Relaxed structures from a DFT study of these cases:
- HfCl4 adsorbed on a full inhibitor layer of ethanol (bound by EtOH → C2H5O* + ½ H2; 6.7 per nm²) on bare TiN(100)
- the reaction HfCl4 → HfCl3* + Cl* at a full inhibitor layer of ethanol (bound by EtOH → C2H5O* + ½ H2; 6.7 per nm²) on bare TiN(100)
- the reaction [C2H5O]* + HfCl4 → Cl* + [C2H5O]HfCl3 at a full inhibitor layer of ethanol (bound by EtOH → C2H5O* + ½ H2; 6.7 per nm²) on bare TiN(100)
- HfCl4 adsorbed on a full inhibitor layer of ethanol (bound by EtOH → C2H5O* + ½ H2; 6.7 per nm²), less one molecule per cell, on bare TiN(100)
- the reaction HfCl4 → HfCl3* + Cl* at a full inhibitor layer of ethanol (bound by EtOH → C2H5O* + ½ H2; 6.7 per nm²), less one molecule per cell, on bare TiN(100)
- the reaction HfCl4 → HfCl4* (between the inhibitors) at a full inhibitor layer of ethanol (bound by EtOH → C2H5O* + ½ H2; 6.7 per nm²), less one molecule per cell, on bare TiN(100)
- the reaction [C2H5O]* + HfCl4 → Cl* + [C2H5O]HfCl3 at a full inhibitor layer of ethanol (bound by EtOH → C2H5O* + ½ H2; 6.7 per nm²), less one molecule per cell, on bare TiN(100)

They can include metastable forms and reference structures, such as a clean host or a free molecule. Learned potentials proposed many of the starting structures, and made any amorphous part.

A slab (C24Cl4H60HfN80O12Ti80), relaxed in r2SCAN+rVV10 with the first 80 atoms held:
261
Lattice="13.3585 0 0 0 13.3585 0 0 0 30" pbc="T T F"
N 0 0 6
N 6.679 0 6
Ti 4.676 0.668 6
Ti 11.355 0.668 6
N 2.672 1.336 6
N 9.351 1.336 6
Ti 0.668 2.004 6
Ti 7.347 2.004 6
N 5.343 2.672 6
N 12.023 2.672 6
Ti 3.34 3.34 6
Ti 10.019 3.34 6
N 1.336 4.008 6
N 8.015 4.008 6
Ti 6.011 4.676 6
Ti 12.691 4.676 6
N 4.008 5.343 6
N 10.687 5.343 6
Ti 2.004 6.011 6
Ti 8.683 6.011 6
N 0 6.679 6
N 6.679 6.679 6
Ti 4.676 7.347 6
Ti 11.355 7.347 6
N 2.672 8.015 6
N 9.351 8.015 6
Ti 0.668 8.683 6
Ti 7.347 8.683 6
N 5.343 9.351 6
N 12.023 9.351 6
Ti 3.34 10.019 6
Ti 10.019 10.019 6
N 1.336 10.687 6
N 8.015 10.687 6
Ti 6.011 11.355 6
Ti 12.691 11.355 6
N 4.008 12.023 6
N 10.687 12.023 6
Ti 2.004 12.691 6
Ti 8.683 12.691 6
Ti 0 0 8.112
Ti 6.679 0 8.112
N 4.676 0.668 8.112
N 11.355 0.668 8.112
Ti 2.672 1.336 8.112
Ti 9.351 1.336 8.112
N 0.668 2.004 8.112
N 7.347 2.004 8.112
Ti 5.343 2.672 8.112
Ti 12.023 2.672 8.112
N 3.34 3.34 8.112
N 10.019 3.34 8.112
Ti 1.336 4.008 8.112
Ti 8.015 4.008 8.112
N 6.011 4.676 8.112
N 12.691 4.676 8.112
Ti 4.008 5.343 8.112
Ti 10.687 5.343 8.112
N 2.004 6.011 8.112
N 8.683 6.011 8.112
Ti 0 6.679 8.112
Ti 6.679 6.679 8.112
N 4.676 7.347 8.112
N 11.355 7.347 8.112
Ti 2.672 8.015 8.112
Ti 9.351 8.015 8.112
N 0.668 8.683 8.112
N 7.347 8.683 8.112
Ti 5.343 9.351 8.112
Ti 12.023 9.351 8.112
N 3.34 10.019 8.112
N 10.019 10.019 8.112
Ti 1.336 10.687 8.112
Ti 8.015 10.687 8.112
N 6.011 11.355 8.112
N 12.691 11.355 8.112
Ti 4.008 12.023 8.112
Ti 10.687 12.023 8.112
N 2.004 12.691 8.112
N 8.683 12.691 8.112
Ti 4.67 0.642 10.222
Ti 11.349 0.678 10.22
N 9.347 1.333 10.243
Ti 0.668 2.006 10.215
Ti 7.346 2.001 10.232
N 5.346 2.673 10.245
Ti 3.343 3.328 10.223
Ti 10.026 3.365 10.219
N 1.334 4.019 10.235
Ti 12.654 4.647 10.211
Ti 6.019 4.71 10.223
Ti 2.042 6.039 10.215
Ti 8.675 5.976 10.222
N 0.003 6.669 10.234
Ti 4.67 7.319 10.22
Ti 11.352 7.362 10.223
N 9.349 8.014 10.245
Ti 0.67 8.683 10.216
Ti 7.35 8.686 10.229
N 5.346 9.352 10.243
Ti 3.342 10.007 10.219
Ti 10.024 10.045 10.223
N 1.332 10.698 10.234
Ti 12.65 11.325 10.211
Ti 6.02 11.391 10.224
Ti 8.674 12.648 10.227
Ti 2.043 12.719 10.21
N 0.003 13.347 10.233
N 6.682 0.005 10.265
N 2.675 1.342 10.256
N 12.019 2.666 10.257
N 8.012 4 10.262
N 4.011 5.336 10.266
N 10.684 5.351 10.263
N 6.683 6.686 10.26
N 2.675 8.02 10.254
N 12.019 9.346 10.258
N 8.012 10.679 10.268
N 4.011 12.016 10.263
N 10.682 12.028 10.265
Ti 13.355 0.014 12.199
Ti 9.354 1.341 12.21
Ti 5.341 2.668 12.216
Ti 1.332 3.992 12.209
Ti 0 6.7 12.201
Ti 9.357 8.018 12.218
Ti 5.34 9.351 12.209
Ti 1.338 10.671 12.203
N 4.67 0.683 12.318
N 11.361 0.674 12.294
N 0.666 2.002 12.29
N 7.347 2 12.309
N 3.332 3.329 12.308
N 10.025 3.323 12.308
N 6.018 4.666 12.305
N 12.705 4.675 12.304
N 1.989 6.013 12.325
N 8.681 6.021 12.303
N 4.673 7.362 12.312
N 11.365 7.36 12.312
N 0.67 8.684 12.295
N 7.347 8.684 12.302
N 3.334 10.009 12.304
N 10.026 10.005 12.325
N 6.008 11.343 12.302
N 12.704 11.358 12.308
N 1.985 12.691 12.31
N 8.68 12.696 12.31
Ti 10.709 5.326 12.518
Ti 3.99 5.353 12.536
Ti 3.986 12.032 12.533
Ti 10.697 12.015 12.545
Ti 2.664 1.345 12.564
Ti 12.032 2.663 12.586
Ti 8.004 4.009 12.567
Ti 6.695 6.68 12.572
Ti 2.671 8.025 12.57
Ti 12.03 9.35 12.572
Ti 8.002 10.671 12.621
Ti 6.69 13.353 12.582
O 10.723 5.49 14.344
O 3.952 11.869 14.348
O 6.649 0.095 14.392
O 2.496 1.301 14.386
O 12.093 2.651 14.382
O 8.047 3.9 14.371
O 4.02 5.166 14.357
O 6.672 6.795 14.374
O 2.563 7.999 14.388
O 12.229 9.438 14.393
O 7.958 10.634 14.397
O 10.703 12.22 14.365
H 10.583 0.878 14.716
H 4.452 3.191 14.678
H 10.334 7.477 14.678
H 4.235 9.895 14.823
H 0.002 4.931 14.932
H 0.81 9.897 14.891
H 0.596 0.769 14.953
H 12.999 11.248 14.95
H 1.156 3.567 15.078
C 4.638 4.18 15.139
H 5.722 4.359 15.145
H 1.98 6.184 15.105
H 1.836 12.848 15.057
H 9.14 13.286 15.138
C 1.649 0.558 15.224
H 6.206 1.913 15.212
H 8.433 2.08 15.215
H 9.784 3.23 15.192
C 10.198 6.492 15.164
H 0.747 7.47 15.177
H 4.947 7.491 15.211
H 6.309 8.634 15.179
C 13.135 10.18 15.172
C 4.462 10.899 15.221
C 10.239 13.286 15.153
H 4.903 0.706 15.261
C 8.704 3.139 15.348
H 9.119 6.326 15.294
C 1.821 7.246 15.314
C 6.032 7.581 15.345
H 5.552 11.016 15.263
C 5.986 0.847 15.376
C 0.293 4.07 15.534
C 12.476 3.121 15.64
H 10.138 9.861 15.655
C 8.143 10.646 15.778
H 8.876 8.644 15.915
H 11.625 3.641 16.095
H 8.407 11.661 16.09
C 9.205 9.649 16.179
H 12.719 2.262 16.28
H 11.993 6.682 16.346
H 7.19 10.399 16.268
H 3.008 3.938 16.527
C 4.077 4.149 16.547
H 0.597 4.428 16.522
C 10.922 6.531 16.497
H 2.763 10.904 16.543
C 3.847 11.025 16.6
C 10.762 13.194 16.573
H 11.855 13.186 16.575
C 1.883 0.901 16.682
C 8.321 3.6 16.741
C 6.437 7.153 16.743
C 2.245 7.56 16.734
C 12.929 9.937 16.654
C 6.439 0.444 16.766
H 7.508 0.627 16.899
H 2.926 0.715 16.944
H 1.662 1.95 16.883
H 7.25 3.474 16.916
H 8.563 4.656 16.873
H 6.208 6.098 16.899
H 3.3 7.318 16.87
H 7.507 7.292 16.905
H 13.024 8.877 16.894
H 6.249 12.743 16.94
H 10.78 5.579 17.02
H 2.099 8.616 16.964
H 11.94 10.274 16.961
H 4.061 12.002 17.034
H 4.568 3.365 17.13
H 4.232 5.104 17.05
H 10.544 7.346 17.116
H 10.412 12.284 17.065
H 10.425 0.698 17.157
H 0.315 10.49 17.232
H 1.25 0.282 17.324
H 9.376 9.682 17.259
H 4.243 10.253 17.265
H 1.661 6.968 17.444
H 5.898 1.021 17.522
H 8.864 3.023 17.495
H 5.899 7.741 17.492
Cl 11.589 3.612 19.085
Cl 12.602 7.255 19.54
Cl 8.902 6.292 19.57
Hf 11.053 5.631 20.069
Cl 11.153 5.313 22.341

A slab (C24Cl4H60HfN80O12Ti80), relaxed in r2SCAN+rVV10 with the first 80 atoms held:
261
Lattice="13.3585 0 0 0 13.3585 0 0 0 30" pbc="T T F"
N 0 0 6
N 6.679 0 6
Ti 4.676 0.668 6
Ti 11.355 0.668 6
N 2.672 1.336 6
N 9.351 1.336 6
Ti 0.668 2.004 6
Ti 7.347 2.004 6
N 5.343 2.672 6
N 12.023 2.672 6
Ti 3.34 3.34 6
Ti 10.019 3.34 6
N 1.336 4.008 6
N 8.015 4.008 6
Ti 6.011 4.676 6
Ti 12.691 4.676 6
N 4.008 5.343 6
N 10.687 5.343 6
Ti 2.004 6.011 6
Ti 8.683 6.011 6
N 0 6.679 6
N 6.679 6.679 6
Ti 4.676 7.347 6
Ti 11.355 7.347 6
N 2.672 8.015 6
N 9.351 8.015 6
Ti 0.668 8.683 6
Ti 7.347 8.683 6
N 5.343 9.351 6
N 12.023 9.351 6
Ti 3.34 10.019 6
Ti 10.019 10.019 6
N 1.336 10.687 6
N 8.015 10.687 6
Ti 6.011 11.355 6
Ti 12.691 11.355 6
N 4.008 12.023 6
N 10.687 12.023 6
Ti 2.004 12.691 6
Ti 8.683 12.691 6
Ti 0 0 8.112
Ti 6.679 0 8.112
N 4.676 0.668 8.112
N 11.355 0.668 8.112
Ti 2.672 1.336 8.112
Ti 9.351 1.336 8.112
N 0.668 2.004 8.112
N 7.347 2.004 8.112
Ti 5.343 2.672 8.112
Ti 12.023 2.672 8.112
N 3.34 3.34 8.112
N 10.019 3.34 8.112
Ti 1.336 4.008 8.112
Ti 8.015 4.008 8.112
N 6.011 4.676 8.112
N 12.691 4.676 8.112
Ti 4.008 5.343 8.112
Ti 10.687 5.343 8.112
N 2.004 6.011 8.112
N 8.683 6.011 8.112
Ti 0 6.679 8.112
Ti 6.679 6.679 8.112
N 4.676 7.347 8.112
N 11.355 7.347 8.112
Ti 2.672 8.015 8.112
Ti 9.351 8.015 8.112
N 0.668 8.683 8.112
N 7.347 8.683 8.112
Ti 5.343 9.351 8.112
Ti 12.023 9.351 8.112
N 3.34 10.019 8.112
N 10.019 10.019 8.112
Ti 1.336 10.687 8.112
Ti 8.015 10.687 8.112
N 6.011 11.355 8.112
N 12.691 11.355 8.112
Ti 4.008 12.023 8.112
Ti 10.687 12.023 8.112
N 2.004 12.691 8.112
N 8.683 12.691 8.112
Ti 4.671 0.642 10.221
Ti 11.35 0.678 10.22
N 9.347 1.333 10.242
Ti 0.667 2.006 10.215
Ti 7.346 2.002 10.232
N 5.346 2.673 10.244
Ti 3.343 3.329 10.223
Ti 10.026 3.365 10.219
N 1.333 4.02 10.235
Ti 12.653 4.647 10.211
Ti 6.02 4.71 10.222
Ti 2.042 6.038 10.214
Ti 8.674 5.977 10.221
N 0.004 6.668 10.234
Ti 4.67 7.319 10.22
Ti 11.352 7.361 10.222
N 9.349 8.014 10.244
Ti 0.669 8.683 10.215
Ti 7.35 8.685 10.228
N 5.346 9.352 10.242
Ti 3.342 10.009 10.218
Ti 10.024 10.045 10.222
N 1.332 10.699 10.233
Ti 12.65 11.326 10.21
Ti 6.02 11.391 10.223
Ti 8.673 12.65 10.226
Ti 2.043 12.718 10.209
N 0.003 13.347 10.232
N 6.682 0.005 10.264
N 2.675 1.342 10.256
N 12.019 2.666 10.257
N 8.013 4 10.261
N 4.011 5.336 10.266
N 10.684 5.351 10.263
N 6.683 6.686 10.26
N 2.676 8.02 10.254
N 12.019 9.346 10.257
N 8.012 10.68 10.268
N 4.011 12.016 10.263
N 10.681 12.029 10.265
Ti 13.355 0.013 12.2
Ti 9.354 1.341 12.21
Ti 5.341 2.668 12.216
Ti 1.333 3.993 12.209
Ti 0 6.699 12.202
Ti 9.358 8.018 12.216
Ti 5.339 9.35 12.209
Ti 1.339 10.672 12.203
N 4.67 0.683 12.317
N 11.361 0.675 12.295
N 0.665 2.002 12.291
N 7.347 2 12.309
N 3.332 3.329 12.308
N 10.025 3.324 12.308
N 6.018 4.665 12.305
N 12.706 4.675 12.304
N 1.989 6.012 12.323
N 8.682 6.021 12.303
N 4.674 7.362 12.311
N 11.366 7.36 12.31
N 0.67 8.684 12.294
N 7.346 8.684 12.3
N 3.334 10.008 12.303
N 10.025 10.005 12.323
N 6.007 11.343 12.301
N 12.706 11.358 12.307
N 1.984 12.691 12.309
N 8.679 12.696 12.31
Ti 10.708 5.328 12.517
Ti 3.991 5.353 12.535
Ti 3.987 12.032 12.53
Ti 10.696 12.015 12.541
Ti 2.663 1.345 12.565
Ti 12.032 2.664 12.589
Ti 8.005 4.009 12.569
Ti 6.695 6.68 12.572
Ti 2.671 8.025 12.568
Ti 12.031 9.351 12.571
Ti 8.002 10.671 12.619
Ti 6.69 13.352 12.582
O 10.724 5.491 14.344
O 3.953 11.872 14.346
O 6.65 0.094 14.392
O 2.5 1.302 14.387
O 12.091 2.653 14.386
O 8.05 3.901 14.374
O 4.017 5.172 14.356
O 6.673 6.796 14.374
O 2.562 8 14.387
O 12.229 9.437 14.392
O 7.956 10.629 14.395
O 10.704 12.211 14.361
H 10.617 0.864 14.748
H 4.451 3.199 14.695
H 10.33 7.479 14.666
H 4.255 9.9 14.819
H 0.807 9.905 14.895
H 0.605 0.772 14.97
H 13.347 4.928 14.962
H 12.988 11.251 14.951
H 1.15 3.571 15.103
C 4.634 4.193 15.147
H 1.977 6.188 15.109
H 1.846 12.852 15.073
C 1.66 0.564 15.235
H 6.202 1.913 15.21
H 8.447 2.083 15.217
H 9.791 3.243 15.193
H 5.717 4.372 15.156
C 10.21 6.498 15.164
H 0.744 7.476 15.175
H 4.944 7.481 15.213
H 6.301 8.632 15.183
C 13.129 10.183 15.172
C 4.473 10.907 15.217
H 9.158 13.287 15.154
C 10.258 13.269 15.167
H 4.903 0.7 15.261
H 9.135 6.327 15.318
C 1.818 7.252 15.313
C 6.03 7.577 15.346
H 5.561 11.034 15.259
C 5.986 0.846 15.375
C 8.711 3.144 15.351
C 0.282 4.064 15.559
C 12.471 3.106 15.65
H 10.14 9.863 15.65
C 8.143 10.643 15.776
H 8.881 8.643 15.914
H 11.617 3.614 16.114
H 8.404 11.659 16.086
C 9.208 9.65 16.176
H 12.72 2.239 16.277
H 12.029 6.711 16.297
H 7.191 10.394 16.267
H 2.998 3.964 16.531
C 10.963 6.556 16.479
H 2.773 10.895 16.54
C 4.068 4.174 16.553
H 0.576 4.414 16.553
C 3.856 11.025 16.596
C 10.779 13.135 16.585
H 11.872 13.115 16.587
C 1.905 0.916 16.689
C 8.327 3.6 16.745
C 6.437 7.148 16.743
C 2.24 7.573 16.731
C 12.921 9.937 16.653
C 6.441 0.446 16.765
H 7.509 0.635 16.898
H 2.95 0.733 16.944
H 1.685 1.966 16.884
H 7.255 3.473 16.917
H 8.568 4.656 16.881
H 6.214 6.092 16.897
H 3.298 7.339 16.867
H 7.507 7.292 16.904
H 13.022 8.878 16.891
H 6.258 12.743 16.939
H 4.221 5.135 17.048
H 10.839 5.612 17.02
H 2.086 8.628 16.96
H 11.927 10.265 16.956
H 4.062 12.004 17.032
H 4.556 3.396 17.147
H 10.597 7.379 17.095
H 10.42 12.216 17.052
H 10.45 0.626 17.19
H 0.301 10.494 17.236
H 1.278 0.301 17.34
H 9.381 9.683 17.256
H 4.26 10.256 17.26
H 1.662 6.977 17.442
H 5.897 1.019 17.521
H 8.867 3.02 17.498
H 5.898 7.732 17.494
Cl 11.679 3.759 19.15
Cl 8.908 6.351 19.556
Cl 12.565 7.43 19.569
Hf 11.067 5.766 20.111
Cl 11.144 5.488 22.391

A slab (C24H60N80O12Ti80), relaxed in r2SCAN+rVV10 with the first 80 atoms held:
256
Lattice="13.3585 0 0 0 13.3585 0 0 0 25" pbc="T T F"
N 0 0 6
N 6.679 0 6
Ti 4.676 0.668 6
Ti 11.355 0.668 6
N 2.672 1.336 6
N 9.351 1.336 6
Ti 0.668 2.004 6
Ti 7.347 2.004 6
N 5.343 2.672 6
N 12.023 2.672 6
Ti 3.34 3.34 6
Ti 10.019 3.34 6
N 1.336 4.008 6
N 8.015 4.008 6
Ti 6.011 4.676 6
Ti 12.691 4.676 6
N 4.008 5.343 6
N 10.687 5.343 6
Ti 2.004 6.011 6
Ti 8.683 6.011 6
N 0 6.679 6
N 6.679 6.679 6
Ti 4.676 7.347 6
Ti 11.355 7.347 6
N 2.672 8.015 6
N 9.351 8.015 6
Ti 0.668 8.683 6
Ti 7.347 8.683 6
N 5.343 9.351 6
N 12.023 9.351 6
Ti 3.34 10.019 6
Ti 10.019 10.019 6
N 1.336 10.687 6
N 8.015 10.687 6
Ti 6.011 11.355 6
Ti 12.691 11.355 6
N 4.008 12.023 6
N 10.687 12.023 6
Ti 2.004 12.691 6
Ti 8.683 12.691 6
Ti 0 0 8.112
Ti 6.679 0 8.112
N 4.676 0.668 8.112
N 11.355 0.668 8.112
Ti 2.672 1.336 8.112
Ti 9.351 1.336 8.112
N 0.668 2.004 8.112
N 7.347 2.004 8.112
Ti 5.343 2.672 8.112
Ti 12.023 2.672 8.112
N 3.34 3.34 8.112
N 10.019 3.34 8.112
Ti 1.336 4.008 8.112
Ti 8.015 4.008 8.112
N 6.011 4.676 8.112
N 12.691 4.676 8.112
Ti 4.008 5.343 8.112
Ti 10.687 5.343 8.112
N 2.004 6.011 8.112
N 8.683 6.011 8.112
Ti 0 6.679 8.112
Ti 6.679 6.679 8.112
N 4.676 7.347 8.112
N 11.355 7.347 8.112
Ti 2.672 8.015 8.112
Ti 9.351 8.015 8.112
N 0.668 8.683 8.112
N 7.347 8.683 8.112
Ti 5.343 9.351 8.112
Ti 12.023 9.351 8.112
N 3.34 10.019 8.112
N 10.019 10.019 8.112
Ti 1.336 10.687 8.112
Ti 8.015 10.687 8.112
N 6.011 11.355 8.112
N 12.691 11.355 8.112
Ti 4.008 12.023 8.112
Ti 10.687 12.023 8.112
N 2.004 12.691 8.112
N 8.683 12.691 8.112
Ti 4.67 0.64 10.223
Ti 11.35 0.678 10.22
N 9.347 1.333 10.243
Ti 0.667 2.007 10.217
Ti 7.346 2.002 10.232
N 5.346 2.673 10.244
Ti 3.342 3.33 10.224
Ti 10.026 3.368 10.222
N 1.333 4.02 10.236
Ti 12.651 4.647 10.213
Ti 6.02 4.711 10.223
Ti 2.043 6.039 10.217
Ti 8.675 5.975 10.223
N 0.004 6.669 10.234
Ti 4.669 7.317 10.221
Ti 11.352 7.36 10.224
N 9.349 8.014 10.245
Ti 0.669 8.683 10.217
Ti 7.35 8.684 10.229
N 5.346 9.351 10.242
Ti 3.342 10.008 10.219
Ti 10.025 10.046 10.223
N 1.332 10.699 10.233
Ti 12.649 11.325 10.212
Ti 6.02 11.392 10.224
Ti 8.673 12.648 10.226
Ti 2.044 12.719 10.211
N 0.003 13.348 10.232
N 6.683 0.005 10.265
N 2.675 1.342 10.257
N 12.019 2.666 10.258
N 8.012 4 10.264
N 4.011 5.336 10.267
N 10.684 5.351 10.265
N 6.683 6.686 10.262
N 2.675 8.02 10.255
N 12.019 9.345 10.259
N 8.012 10.679 10.269
N 4.011 12.016 10.264
N 10.682 12.029 10.267
Ti 13.355 0.013 12.199
Ti 9.354 1.34 12.21
Ti 5.341 2.668 12.215
Ti 1.333 3.993 12.21
Ti -0.001 6.698 12.202
Ti 9.357 8.019 12.216
Ti 5.34 9.35 12.208
Ti 1.339 10.673 12.203
N 4.672 0.682 12.317
N 11.36 0.675 12.294
N 0.665 2.002 12.292
N 7.347 1.999 12.308
N 3.333 3.329 12.309
N 10.024 3.324 12.31
N 6.018 4.665 12.306
N 12.705 4.676 12.303
N 1.988 6.013 12.325
N 8.684 6.021 12.306
N 4.674 7.361 12.311
N 11.364 7.36 12.313
N 0.67 8.684 12.294
N 7.347 8.683 12.3
N 3.335 10.009 12.304
N 10.025 10.005 12.325
N 6.007 11.343 12.301
N 12.705 11.359 12.308
N 1.984 12.691 12.31
N 8.68 12.697 12.309
Ti 10.708 5.332 12.532
Ti 3.99 5.352 12.537
Ti 3.988 12.03 12.533
Ti 10.697 12.017 12.543
Ti 2.664 1.344 12.562
Ti 12.031 2.664 12.587
Ti 8.006 4.006 12.572
Ti 6.695 6.679 12.569
Ti 2.67 8.025 12.569
Ti 12.031 9.352 12.571
Ti 8.002 10.672 12.616
Ti 6.69 13.352 12.579
O 3.954 11.874 14.349
O 6.654 0.094 14.391
O 2.507 1.302 14.384
O 12.093 2.652 14.386
O 8.047 3.901 14.374
O 4.014 5.175 14.358
O 10.733 5.488 14.354
O 6.671 6.798 14.374
O 2.562 8.004 14.388
O 12.227 9.441 14.391
O 7.953 10.633 14.392
O 10.701 12.22 14.363
H 10.597 0.877 14.733
H 4.423 3.2 14.718
H 10.423 7.473 14.754
H 4.21 9.901 14.844
H 0.033 4.919 14.898
H 0.806 9.896 14.901
H 0.617 0.772 14.982
H 1.188 3.55 15.019
H 12.997 11.249 14.954
H 5.712 4.362 15.149
H 1.997 6.193 15.129
H 6.296 8.658 15.124
H 1.858 12.853 15.077
H 9.142 13.292 15.137
C 1.674 0.565 15.239
H 4.909 0.72 15.249
H 6.216 1.923 15.192
C 4.626 4.196 15.155
C 10.219 6.483 15.198
H 0.748 7.466 15.18
H 4.939 7.51 15.184
C 13.13 10.18 15.175
C 4.452 10.905 15.23
C 10.242 13.283 15.157
H 8.488 2.11 15.252
H 9.778 3.328 15.272
H 9.129 6.359 15.27
C 1.825 7.257 15.321
C 6.024 7.609 15.319
H 5.543 11.008 15.271
C 5.992 0.859 15.365
C 8.698 3.183 15.385
C 0.337 4.058 15.493
C 12.52 3.114 15.632
H 10.152 9.911 15.641
C 8.14 10.646 15.773
H 8.924 8.662 15.899
H 11.687 3.637 16.118
H 8.379 11.666 16.087
C 9.227 9.674 16.167
H 12.781 2.25 16.258
H 7.193 10.375 16.264
H 0.667 4.418 16.471
H 11.956 6.536 16.468
H 3.005 4.014 16.563
C 4.078 4.206 16.568
C 10.873 6.431 16.566
H 2.755 10.952 16.557
C 3.841 11.055 16.61
C 10.755 13.17 16.58
H 11.848 13.155 16.588
C 1.931 0.922 16.689
C 6.422 7.226 16.731
C 2.24 7.599 16.738
C 12.912 9.935 16.656
C 6.44 0.467 16.76
C 8.232 3.634 16.756
H 2.979 0.739 16.936
H 7.508 0.652 16.896
H 1.715 1.973 16.882
H 7.168 3.436 16.893
H 8.396 4.706 16.878
H 6.194 6.176 16.918
H 3.296 7.367 16.883
H 7.491 7.374 16.896
H 2.087 8.658 16.947
H 12.985 8.872 16.891
H 6.251 12.766 16.94
H 4.254 5.17 17.047
H 11.928 10.291 16.959
H 4.072 12.033 17.034
H 10.659 5.483 17.065
H 10.397 12.255 17.056
H 10.418 0.666 17.172
H 4.561 3.428 17.166
H 10.506 7.244 17.196
H 9.4 9.707 17.246
H 0.307 10.471 17.24
H 1.31 0.31 17.349
H 4.226 10.283 17.282
H 5.895 1.047 17.51
H 8.783 3.105 17.538
H 1.657 7.016 17.456
H 5.876 7.835 17.457
